Relaxed structures: Pna21 ZnCl2(010) on Fm-3m PbSe(100)

1 cell of ZnCl2(010) on 2 of PbSe(100), with [100] along [001]; the film is strained by +1.5% and −3.5% in the plane and +2.1% along its normal. The learned potential PET-MAD placed the film on the substrate, for up to three pairs of terminations. DFT then relaxed up to 6 Å on each side of the interface, with the rest of the substrate held and the rest of the film rigid, and the same atoms of each slab alone.

The interface (20 Cl, 16 Pb, 16 Se and 10 Zn atoms), relaxed in r2SCAN+rVV10:
62
Lattice="4.3452 4.3452 0 -4.3452 4.3452 0 0 0 56" pbc="T T F"
Pb 2.168 2.171 6.895
Se -0.003 4.338 6.875
Pb 2.168 6.516 6.895
Se -0.002 8.683 6.875
Se 2.168 2.169 9.78
Pb -0.003 4.345 9.772
Pb 4.342 4.345 9.772
Se 2.168 6.514 9.78
Se 0 0 12.981
Pb -2.173 2.173 12.981
Pb 2.173 2.173 12.981
Se 0 4.345 12.981
Pb 0 0 16.054
Se -2.173 2.173 16.054
Se 2.173 2.173 16.054
Pb 0 4.345 16.054
Se 0 0 19.127
Pb -2.173 2.173 19.127
Pb 2.173 2.173 19.127
Se 0 4.345 19.127
Pb 0 0 22.199
Se -2.173 2.173 22.199
Se 2.173 2.173 22.199
Pb 0 4.345 22.199
Pb 2.157 2.191 25.168
Se 0.003 4.325 25.259
Se 0.001 8.669 25.302
Pb 2.172 6.5 25.405
Pb 4.328 4.336 28.273
Se 2.167 6.459 28.323
Pb -0.013 4.351 28.383
Se -2.212 6.43 28.609
Zn 2.01 2.748 30.949
Cl 0.34 4.231 31.191
Cl -0.21 8.057 31.274
Cl -2.345 5.868 32.894
Cl -1.774 2.144 33.111
Zn -0.064 0.667 33.163
Zn 1.325 6.359 34.985
Cl -0.198 8.056 35.013
Cl 0.345 4.319 35.057
Cl -1.81 2.143 36.911
Cl -2.42 5.857 36.944
Zn -0.861 4.198 36.974
Zn 2.033 2.737 38.845
Cl 0.373 4.298 38.87
Cl -0.259 8.042 38.904
Zn -0.141 0.567 40.819
Cl -1.801 2.127 40.793
Cl -2.43 5.87 40.763
Cl 0.363 4.315 42.748
Zn 1.309 6.372 42.688
Cl -0.249 8.031 42.72
Cl -1.844 2.143 44.618
Zn -0.816 4.168 44.688
Cl -2.309 5.889 44.726
Zn 2.189 2.809 46.612
Cl 0.36 4.198 46.623
Cl -0.144 8.14 46.678
Zn -0.244 1.095 48.24
Cl -2.435 5.957 48.541
Cl 2.305 6.133 49.085

The strained slab of Pna21 ZnCl2(010) alone (20 Cl and 10 Zn atoms), relaxed in r2SCAN+rVV10:
30
Lattice="4.3452 4.3452 0 -4.3452 4.3452 0 0 0 32" pbc="T T F"
Cl 0.139 3.926 6.736
Cl -0.255 8.119 7.302
Zn 1.937 3.256 7.593
Zn 0.021 0.632 9.227
Cl -1.81 2.017 9.214
Cl -2.311 5.962 9.166
Zn 1.36 6.334 11.147
Cl -0.129 8.06 11.117
Cl 0.334 4.309 11.227
Cl -1.81 2.135 13.09
Cl -2.42 5.849 13.123
Zn -0.861 4.189 13.153
Zn 2.033 2.728 15.024
Cl 0.372 4.289 15.049
Cl -0.259 8.034 15.083
Cl -2.43 5.861 16.942
Zn -0.141 0.558 16.998
Cl -1.801 2.118 16.972
Cl 0.363 4.306 18.927
Zn 1.309 6.363 18.867
Cl -0.249 8.022 18.898
Cl -1.844 2.135 20.797
Zn -0.816 4.159 20.867
Cl -2.309 5.881 20.905
Zn 2.189 2.8 22.791
Cl 0.36 4.189 22.802
Cl -0.144 8.132 22.857
Zn -0.244 1.087 24.419
Cl -2.434 5.948 24.72
Cl 2.305 6.124 25.264

The interface (20 Cl, 16 Pb, 16 Se and 10 Zn atoms), relaxed in r2SCAN+rVV10:
62
Lattice="4.3452 4.3452 0 -4.3452 4.3452 0 0 0 56" pbc="T T F"
Pb 2.168 2.171 7.009
Se -0.003 4.338 6.989
Pb 2.168 6.516 7.009
Se -0.002 8.683 6.989
Se 2.168 2.169 9.894
Pb -0.003 4.345 9.887
Pb 4.342 4.345 9.887
Se 2.168 6.514 9.894
Se 0 0 13.096
Pb -2.173 2.173 13.096
Pb 2.173 2.173 13.096
Se 0 4.345 13.096
Pb 0 0 16.168
Se -2.173 2.173 16.168
Se 2.173 2.173 16.168
Pb 0 4.345 16.168
Se 0 0 19.241
Pb -2.173 2.173 19.241
Pb 2.173 2.173 19.241
Se 0 4.345 19.241
Pb 0 0 22.313
Se -2.173 2.173 22.313
Se 2.173 2.173 22.313
Pb 0 4.345 22.313
Pb 2.149 2.168 25.277
Se -4.333 4.352 25.368
Se 0.004 4.35 25.416
Pb -2.16 2.173 25.518
Se -2.156 2.171 28.435
Pb 0.032 4.393 28.39
Pb -4.313 4.316 28.502
Se 2.204 2.212 28.763
Zn 1.526 2.007 31.089
Cl -4.026 4.469 31.301
Cl -0.041 3.807 31.383
Cl -1.661 6.611 33.039
Zn 0.057 5.153 33.227
Cl 2.089 6.12 33.278
Cl -3.846 4.52 35.143
Zn -2.158 2.997 35.187
Cl -0.107 3.962 35.151
Zn 3.621 4.429 37.042
Cl 2.063 6.088 37.074
Cl -1.671 6.718 37.102
Zn 1.452 2.255 39.015
Cl -0.108 3.915 38.985
Cl -3.843 4.546 38.952
Zn 0 5.139 40.886
Cl 2.053 6.1 40.945
Cl -1.661 6.701 40.911
Cl -0.118 3.927 42.804
Cl -3.834 4.529 42.834
Zn -2.174 2.969 42.86
Zn 3.621 4.4 44.729
Cl 2.078 6.082 44.759
Cl -1.681 6.695 44.835
Cl -3.859 4.523 46.648
Cl -0.061 3.906 46.746
Zn 1.468 2.225 46.785
Zn 0.388 5.62 48.142
Cl -1.585 6.585 48.647
Cl 2.254 6.106 48.977

The strained slab of Pna21 ZnCl2(010) alone (20 Cl and 10 Zn atoms), relaxed in r2SCAN+rVV10:
30
Lattice="4.3452 4.3452 0 -4.3452 4.3452 0 0 0 32" pbc="T T F"
Cl -3.829 4.342 7.018
Cl 0.006 3.825 7.328
Zn 0.992 1.875 7.84
Zn 0.034 5.122 9.179
Cl -1.634 6.667 9.219
Cl 2.088 6.091 9.309
Cl -0.09 3.923 11.122
Zn -2.146 2.971 11.214
Cl -3.818 4.518 11.184
Zn 3.633 4.424 13.081
Cl 2.075 6.082 13.112
Cl -1.659 6.712 13.141
Cl -0.096 3.909 15.023
Cl -3.831 4.541 14.991
Zn 1.464 2.25 15.054
Zn 0.012 5.134 16.924
Cl -1.649 6.695 16.95
Cl 2.066 6.094 16.984
Cl -0.106 3.922 18.843
Zn -2.162 2.964 18.899
Cl -3.822 4.524 18.873
Zn 3.633 4.395 20.767
Cl 2.09 6.076 20.798
Cl -1.669 6.689 20.874
Cl -3.847 4.518 22.687
Zn 1.48 2.22 22.823
Cl -0.049 3.901 22.784
Zn 0.4 5.614 24.18
Cl -1.573 6.58 24.685
Cl 2.266 6.101 25.015
